Relaxed surfaces of MoTaN (P4/nmm)

Miller indices refer to the conventional cell with roughly a = 3.1 Å, c = 7.8 Å. A slab's termination, or an adsorbate's site, needn't be the most stable one. Unless it was free, the lattice is the bulk crystal's, which may come from another functional.

A (001) slab (4 Mo, 4 N and 4 Ta atoms), relaxed in r2SCAN:
12
Lattice="3.0772 0 0 0 3.0772 0 0 0 28.6016" pbc="T T F"
N 0.769 0.769 7.443
Ta 2.308 2.308 7.834
Mo 0.769 0.769 9.644
Mo 2.308 2.308 11.155
Ta 0.769 0.769 12.998
N 2.308 2.308 13.339
N 0.769 0.769 15.263
Ta 2.308 2.308 15.604
Mo 0.769 0.769 17.447
Mo 2.308 2.308 18.958
Ta 0.769 0.769 20.767
N 2.308 2.308 21.159
